Computed properties of KVBr6 (F-43m)

KVBr6 was built from KVCl6 (F-43m; itself a constructed crystal) by replacing Cl by Br.

We optimised the atoms and lattice with plane-wave r2SCAN in our DFT code, keeping the symmetry. For comparison we relaxed it with the hybrid HSE06 (our DFT code), PBEsol (our DFT code) and the machine-learned potential PET-MAD-S 1.6.

Computing times, on virtual CPUs of a shared AMD EPYC server
Method | k-points | One run
r2SCAN (our DFT code) | 5×5×5 | 26 s on 1 CPU
r2SCAN (VASP) | 5×5×5 | not given
PBEsol (our DFT code) | 5×5×5 | 16 s on 1 CPU
SCAN (GPAW) | 5×5×5 | not given
HSE06 (our DFT code) | 5×5×5 | 38 s on 4 CPUs
r2SCANh (VASP) | 3×3×3 | not given
PET-MAD-S 1.6 | n/a | under 1 s on 1 CPU
One run is the wall time to compute the 8-atom cell from scratch, at fixed geometry with those k-points, plus any analysis of its bands, orbitals and charges, which differs between methods. Semilocal runs correct the energies, forces and stresses of r2SCANh (VASP) for a coarse k-mesh, and a single run's time leaves them out.

A machine-learned potential finds that this structure, once disturbed, distorts and gains at least 5 meV per atom. The formation energy's elemental references include the Br2 molecule.

The crystal is cubic (F-43m). Its primitive cell in extended XYZ format, in Å:
8
Lattice="-5.1338 -3.6301 -3.6301 0 -7.2603 0 -5.1338 -3.6301 3.6301" pbc="T T T"
Br -7.701 -9.167 -1.723
Br -7.701 -12.614 -1.723
Br -7.701 -12.614 1.723
Br -7.701 -9.167 1.723
Br -5.264 -10.89 0
Br -10.138 -10.89 0
K 0 0 0
V -7.701 -10.89 0

V has 6 Br at 2.44 Å.

Property | r2SCAN | HSE06 | PBEsol | PET-MAD-S 1.6
Band gap (eV) | 0.40 | 1.29 | 0.16 | n/a
Formation energy (eV/atom) | −1.177 | −1.035 | −1.051 | −1.181
Volume per atom (Å³) | 33.83 | 35.82 | 31.97 | 32.47
Bulk modulus (GPa) | n/a | n/a | 11 | n/a
Shear modulus (GPa) | n/a | n/a | 2 | n/a
Debye temperature from elasticity (K) | n/a | n/a | 80 | n/a

In r2SCAN the gap is nearly direct; the valence edge is mainly Br p; the conduction edge is mainly V d.

At 0 K, PBEsol finds a vibration that is very soft or unstable.